Relaxed structures: NbCrCo

One point defect at a time was put into NbCrCo: Cr vacancy (site 2 of 3); Nb-on-Co antisite (next to 4 Co, 2 Cr and 6 Nb). The perfect cell has 36 atoms. Its lattice was held, and the atoms relaxed.

NbCrCo (Amm2), relaxed in r2SCAN:
{"group": "Amm2", "cell": {"a": 7.984, "b": 4.794, "c": 8.162}, "sites": [["Co", "4c", 0.2573, 0, 0.6629], ["Co", "4e", 0.5, 0.2471, 0.07], ["Cr", "2a", 0, 0, 0.4949], ["Cr", "2b", 0.5, 0, 0.826], ["Cr", "4d", 0, 0.2455, 0.2517], ["Nb", "4c", 0.19, 0, 0.0012], ["Nb", "4c", 0.3168, 0, 0.3323]]}

NbCrCo (Amm2), relaxed in PBEsol:
{"group": "Amm2", "cell": {"a": 7.93, "b": 4.762, "c": 8.139}, "sites": [["Co", "4c", 0.2559, 0, 0.6629], ["Co", "4e", 0.5, 0.2469, 0.0705], ["Cr", "2a", 0, 0, 0.4943], ["Cr", "2b", 0.5, 0, 0.8264], ["Cr", "4d", 0, 0.2453, 0.2515], ["Nb", "4c", 0.1907, 0, 0.0011], ["Nb", "4c", 0.3171, 0, 0.3323]]}

NbCrCo (Amm2), relaxed in r2SCAN+rVV10:
{"group": "Amm2", "cell": {"a": 7.961, "b": 4.782, "c": 8.144}, "sites": [["Co", "4c", 0.2572, 0, 0.3372], ["Co", "4e", 0.5, 0.2471, 0.9298], ["Cr", "2a", 0, 0, 0.505], ["Cr", "2b", 0.5, 0, 0.1739], ["Cr", "4d", 0, 0.2455, 0.7483], ["Nb", "4c", 0.1902, 0, 0.9988], ["Nb", "4c", 0.3169, 0, 0.6679]]}

A neutral Cr vacancy (site 2 of 3) in NbCrCo (Amm2), 36-atom cell, relaxed in r2SCAN:
{"group": "Amm2", "cell": {"a": 7.984, "b": 14.382, "c": 8.162}, "sites": [["Co", "4c", 0.259, 0, 0.3306], ["Co", "4e", 0.5, 0.0808, 0.9312], ["Co", "4e", 0.5, 0.0823, 0.4241], ["Co", "4e", 0.5, 0.2492, 0.4296], ["Co", "8f", 0.2578, 0.1662, 0.8369], ["Cr", "2a", 0, 0, 0.4984], ["Cr", "4d", 0, 0.0802, 0.7486], ["Cr", "4d", 0, 0.0852, 0.2488], ["Cr", "4d", 0, 0.1654, 0.0083], ["Cr", "4d", 0, 0.2498, 0.7485], ["Cr", "4e", 0.5, 0.1617, 0.6742], ["Nb", "4c", 0.1935, 0, 0.9977], ["Nb", "4c", 0.3148, 0, 0.663], ["Nb", "8f", 0.1897, 0.1699, 0.5017], ["Nb", "8f", 0.3184, 0.1645, 0.1733]]}

A neutral Cr vacancy (site 2 of 3) in NbCrCo (Amm2), 36-atom cell, relaxed in PBEsol:
{"group": "Amm2", "cell": {"a": 7.93, "b": 14.286, "c": 8.139}, "sites": [["Co", "4c", 0.258, 0, 0.33], ["Co", "4e", 0.5, 0.0805, 0.9334], ["Co", "4e", 0.5, 0.0826, 0.423], ["Co", "4e", 0.5, 0.249, 0.429], ["Co", "8f", 0.2563, 0.1659, 0.8372], ["Cr", "2a", 0, 0, 0.4986], ["Cr", "4d", 0, 0.0803, 0.7486], ["Cr", "4d", 0, 0.0855, 0.2483], ["Cr", "4d", 0, 0.1656, 0.0087], ["Cr", "4d", 0, 0.2496, 0.749], ["Cr", "4e", 0.5, 0.1613, 0.674], ["Nb", "4c", 0.1946, 0, 0.9985], ["Nb", "4c", 0.3153, 0, 0.6635], ["Nb", "8f", 0.1903, 0.1691, 0.5013], ["Nb", "8f", 0.3186, 0.1654, 0.1727]]}

A neutral Cr vacancy (site 2 of 3) in NbCrCo (Amm2), 36-atom cell, relaxed in r2SCAN+rVV10:
{"group": "Amm2", "cell": {"a": 7.961, "b": 14.347, "c": 8.144}, "sites": [["Co", "4c", 0.2592, 0, 0.6697], ["Co", "4e", 0.5, 0.0807, 0.0683], ["Co", "4e", 0.5, 0.0823, 0.5764], ["Co", "4e", 0.5, 0.2491, 0.5705], ["Co", "8f", 0.2577, 0.1661, 0.163], ["Cr", "2a", 0, 0, 0.5016], ["Cr", "4d", 0, 0.0802, 0.2514], ["Cr", "4d", 0, 0.0853, 0.7512], ["Cr", "4d", 0, 0.1654, 0.9918], ["Cr", "4d", 0, 0.2498, 0.2515], ["Cr", "4e", 0.5, 0.1617, 0.3258], ["Nb", "4c", 0.1938, 0, 0.0021], ["Nb", "4c", 0.3149, 0, 0.3369], ["Nb", "8f", 0.1898, 0.1699, 0.4983], ["Nb", "8f", 0.3186, 0.1645, 0.8267]]}

A neutral Nb-on-Co antisite (next to 4 Co, 2 Cr and 6 Nb) in NbCrCo (Amm2), 36-atom cell, relaxed in r2SCAN:
36
Lattice="7.9835 0 0 0 0 8.1624 0 -7.1912 4.0812" pbc="T T T"
Nb 1.5 -0.008 0.036
Nb 6.484 -0.008 0.036
Cr 3.992 -0.026 1.352
Cr 0 -1.232 2.016
Cr 0 -3.56 2.065
Co 2.039 -4.81 2.745
Co 5.945 -4.81 2.745
Co 1.989 -0.053 2.734
Co 5.994 -0.053 2.734
Co 3.992 -6.01 3.508
Co 3.992 -3.618 3.491
Co 3.992 -1.3 3.49
Cr 0 -4.799 4.12
Nb 1.514 -2.357 4.057
Nb 6.469 -2.357 4.057
Nb 2.493 -4.735 5.376
Nb 5.491 -4.735 5.376
Cr 3.992 -2.412 5.491
Nb 2.495 -0.009 5.566
Nb 5.489 -0.009 5.566
Cr 0 -5.938 6.126
Cr 0 -3.599 6.117
Cr 0 -1.201 6.092
Co 2.047 -2.402 6.829
Co 5.937 -2.402 6.829
Nb 3.992 -5.996 7.521
Co 3.992 -3.56 7.585
Co 3.992 -1.176 7.566
Cr 0 -7.154 8.22
Nb 1.482 -4.755 8.174
Nb 6.502 -4.755 8.174
Cr 0 -2.371 8.211
Nb 2.531 -2.426 9.524
Nb 5.453 -2.426 9.524
Cr 3.992 -4.802 9.619
Cr 0 -6.004 10.197

A neutral Nb-on-Co antisite (next to 4 Co, 2 Cr and 6 Nb) in NbCrCo (Amm2), 36-atom cell, relaxed in PBEsol:
36
Lattice="7.9299 0 0 0 0 8.1385 0 -7.143 4.0693" pbc="T T T"
Nb 1.496 -0.006 0.031
Nb 6.434 -0.006 0.031
Cr 3.965 -0.027 1.351
Cr 0 -1.225 2.012
Cr 0 -3.537 2.06
Co 2.015 -4.776 2.738
Co 5.915 -4.776 2.738
Co 1.969 -0.053 2.723
Co 5.961 -0.053 2.723
Co 3.965 -5.97 3.493
Co 3.965 -3.592 3.481
Co 3.965 -1.288 3.475
Nb 1.508 -2.348 4.049
Nb 6.422 -2.348 4.049
Cr 0 -4.768 4.113
Nb 2.478 -4.706 5.365
Nb 5.452 -4.706 5.365
Cr 3.965 -2.396 5.475
Nb 2.48 -0.01 5.541
Nb 5.45 -0.01 5.541
Cr 0 -5.902 6.11
Cr 0 -3.575 6.099
Cr 0 -1.189 6.079
Co 2.023 -2.388 6.81
Co 5.907 -2.388 6.81
Nb 3.965 -5.951 7.501
Co 3.965 -1.165 7.537
Co 3.965 -3.535 7.565
Cr 0 -7.112 8.197
Nb 1.473 -4.723 8.153
Nb 6.457 -4.723 8.153
Cr 0 -2.353 8.19
Nb 2.514 -2.406 9.497
Nb 5.416 -2.406 9.497
Cr 3.965 -4.763 9.586
Cr 0 -5.967 10.169

A neutral Nb-on-Co antisite (next to 4 Co, 2 Cr and 6 Nb) in NbCrCo (Amm2), 36-atom cell, relaxed in r2SCAN+rVV10:
36
Lattice="7.9612 0 0 0 0 8.1438 0 -7.1736 4.0719" pbc="T T T"
Nb 1.497 -0.008 0.035
Nb 6.464 -0.008 0.035
Cr 3.981 -0.026 1.348
Cr 0 -1.228 2.012
Cr 0 -3.551 2.06
Co 2.032 -4.798 2.739
Co 5.929 -4.798 2.739
Co 1.984 -0.053 2.728
Co 5.978 -0.053 2.728
Co 3.981 -5.996 3.499
Co 3.981 -3.608 3.482
Co 3.981 -1.296 3.481
Nb 1.511 -2.353 4.049
Nb 6.45 -2.353 4.049
Cr 0 -4.787 4.11
Nb 2.487 -4.724 5.365
Nb 5.475 -4.724 5.365
Cr 3.981 -2.406 5.478
Nb 2.488 -0.009 5.552
Nb 5.473 -0.009 5.552
Cr 0 -5.923 6.112
Cr 0 -3.59 6.103
Cr 0 -1.198 6.079
Co 2.04 -2.397 6.814
Co 5.921 -2.397 6.814
Nb 3.981 -5.981 7.504
Co 3.981 -1.173 7.548
Co 3.981 -3.551 7.567
Cr 0 -7.137 8.201
Nb 1.479 -4.743 8.156
Nb 6.483 -4.743 8.156
Cr 0 -2.365 8.192
Nb 2.524 -2.419 9.503
Nb 5.437 -2.419 9.503
Cr 3.981 -4.789 9.596
Cr 0 -5.989 10.174
